Relaxed surfaces of VGa3O7 (C2)

Miller indices refer to the conventional cell with roughly a = 9.3 Å, b = 3.9 Å, c = 6.6 Å, beta = 96.5°. A slab's termination, or an adsorbate's site, needn't be the most stable one. Unless it was free, the lattice is the bulk crystal's, which may come from another functional.

A (10-1) slab (12 Ga, 28 O and 4 V atoms), relaxed in r2SCAN:
44
Lattice="3.8863 0 0 0 10.6624 0 0 0 25.4761" pbc="T T F"
O 2.913 4.159 7.257
O 0.786 2.202 7.633
O 2.887 10.487 7.954
O 0.869 8.272 8.186
V 3.774 3.464 8.383
Ga 2.849 8.783 8.503
Ga 1.82 1.068 8.605
Ga 0.879 6.581 8.911
O 2.813 6.856 9.099
O 0.829 4.732 9.223
O 2.773 2.492 9.589
O 0.968 0.344 10.146
O 2.772 9 10.553
O 0.872 6.784 10.91
Ga 2.814 7.136 11.07
O 2.8 4.834 11.3
Ga 0.869 4.908 11.331
V 1.86 10.278 11.359
Ga 2.799 2.8 11.519
O 0.851 3.062 11.813
O 2.767 0.912 12.091
O 0.897 9.555 12.531
O 2.841 7.233 12.945
O 0.824 5.213 13.385
O 2.794 3.063 13.663
Ga 0.855 3.326 13.957
Ga 2.812 1.217 14.145
V 3.803 6.509 14.117
O 0.857 1.292 14.176
Ga 0.871 9.652 14.406
O 2.815 10.004 14.566
O 0.829 7.788 14.923
O 2.911 5.781 15.331
O 0.83 3.633 15.887
O 2.772 1.393 16.253
O 0.87 9.932 16.377
Ga 2.822 10.207 16.565
Ga 3.763 5.057 16.871
Ga 0.906 8.004 16.973
V 1.831 2.661 17.093
O 2.812 8.516 17.29
O 0.944 6.301 17.522
O 2.729 3.923 17.843
O 0.97 1.966 18.22

A (110) slab (9 Ga, 21 O and 3 V atoms), relaxed in r2SCAN with the first 13 atoms held:
33
Lattice="5.0425 0 0 -0.7753 6.4899 0 0 0 25.7036" pbc="T T F"
O 2.727 0.434 10.862
O 3.557 3.114 11.26
O 4.328 5.787 11.799
Ga 0.228 4.163 12.044
V 2.782 6.312 12.186
O 1.16 2.364 12.345
O 1.908 4.885 12.723
Ga 2.804 3.024 13.06
O 3.739 1.168 13.303
O 4.444 3.683 13.784
Ga 0.335 1.884 14.083
O 1.229 0.255 14.443
O 2.059 2.935 14.842
O 4.654 0.421 7
O 1.085 5.726 7.902
V -0.44 6.456 8.316
O 2.661 2.698 8.776
Ga 2.006 4.485 8.828
O 3.733 5.06 9.01
O 0.321 1.419 9.443
Ga 4.3 3.023 9.56
O 0.85 3.875 10.186
Ga 1.837 2.047 10.516
O 2.739 5.552 15.371
Ga 3.577 3.872 15.643
V 1.212 6.069 15.813
O 4.671 2.187 15.866
O 0.248 4.704 16.404
Ga 1.017 2.975 17.024
O 2.285 0.711 17.093
O 2.758 3.421 17.351
Ga 3.694 1.802 17.562
O 0.146 2.186 18.434

A (010) slab (18 Ga, 42 O and 6 V atoms), relaxed in r2SCAN with the first 32 atoms held:
66
Lattice="6.536 0 0 1.1963 9.229 0 0 0 26.2188" pbc="T T F"
Ga 3.268 0 11.217
O 5.222 0.747 11.166
O 2.808 1.854 11.222
Ga 4.705 2.628 11.221
O 3.866 4.614 11.207
Ga 3.027 6.601 11.221
O 4.925 7.375 11.222
O 2.51 8.482 11.166
O 6.429 3.407 11.283
O 1.304 5.821 11.283
V 0.598 4.614 12.212
O 1.912 3.867 13.109
O 5.82 5.362 13.109
O 3.268 0 13.15
O 0.705 1.207 13.226
Ga 2.429 1.987 13.164
O 4.326 2.761 13.166
Ga 3.866 4.614 13.16
O 3.406 6.468 13.166
Ga 5.303 7.242 13.164
O 7.027 8.022 13.226
V 0 0 14.155
Ga 3.268 0 15.104
O 5.222 0.747 15.053
O 2.808 1.854 15.109
Ga 4.705 2.628 15.107
O 3.866 4.614 15.094
Ga 3.027 6.601 15.107
O 4.925 7.375 15.109
O 2.51 8.482 15.053
O 6.429 3.407 15.169
O 1.304 5.821 15.169
O 5.039 1.08 6.746
O 1.462 5.925 7.119
O 4.519 7.601 7.173
Ga 4.558 2.74 7.299
O 6.391 3.601 7.256
Ga 3.237 6.297 7.342
Ga 3.567 0.228 7.377
O 3.93 4.565 7.379
O 2.691 1.88 7.466
V 0.651 4.755 8.115
O 5.891 5.539 9.081
O 1.791 3.983 9.158
Ga 5.245 7.366 9.199
O 7.039 8.074 9.239
Ga 2.332 2.159 9.254
O 4.353 2.808 9.331
Ga 4.124 4.663 9.314
O 3.424 6.439 9.3
O 4.54 9.149 9.286
O 0.69 1.229 9.371
V 6.531 0.001 10.241
V 7.076 4.661 16.11
Ga 5.635 7.43 16.909
Ga 2.439 2.156 16.987
Ga 3.89 4.753 16.956
O 3.301 6.522 17.028
O 4.463 8.897 17.049
O 4.169 2.906 17.1
O 1.774 3.964 17.116
O 5.778 5.471 17.075
O 7.357 7.916 17.291
O 1.191 0.997 17.519
V 2.491 8.425 17.673
O 2.704 8.162 19.203

A (001) slab (12 Ga, 28 O and 4 V atoms), relaxed in r2SCAN:
44
Lattice="3.8863 0 0 0 9.3062 0 0 0 27.5235" pbc="T T F"
O 2.821 1.821 6.918
O 2.826 8.705 7.845
O 2.827 5.634 8.089
V 2.822 1.037 8.265
O 0.878 1.099 8.859
Ga 2.823 7.207 8.914
O 2.825 2.708 9.605
Ga 2.826 4.642 9.557
O 0.887 7.43 9.655
Ga 0.883 2.603 10.019
O 0.882 4.438 10.124
O 2.814 0.111 10.579
Ga 0.873 9.025 10.626
O 2.828 6.082 10.882
Ga 0.882 6.157 11.325
O 0.878 1.497 11.541
Ga 2.829 1.454 11.988
O 0.774 7.894 12.299
O 2.805 3.276 12.399
O 1.01 5.212 13.012
O 2.831 0.304 13.415
V 1.897 3.96 13.681
V 3.84 8.319 13.842
O 0.888 2.669 14.109
O 2.953 7.067 14.512
O 0.862 9.003 15.125
O 2.717 4.385 15.225
Ga 0.886 1.519 15.536
O 2.821 1.476 15.983
Ga 2.825 6.122 16.198
O 0.885 6.197 16.642
O 0.871 2.862 16.945
Ga 2.816 3.254 16.898
O 2.825 7.841 17.399
Ga 2.826 0.37 17.505
O 0.882 0.264 17.918
O 2.83 4.849 17.869
Ga 0.883 7.637 17.966
Ga 0.88 5.072 18.61
O 2.821 1.874 18.664
V 0.879 1.935 19.258
O 0.884 6.645 19.435
O 0.883 3.574 19.678
O 0.878 1.152 20.606
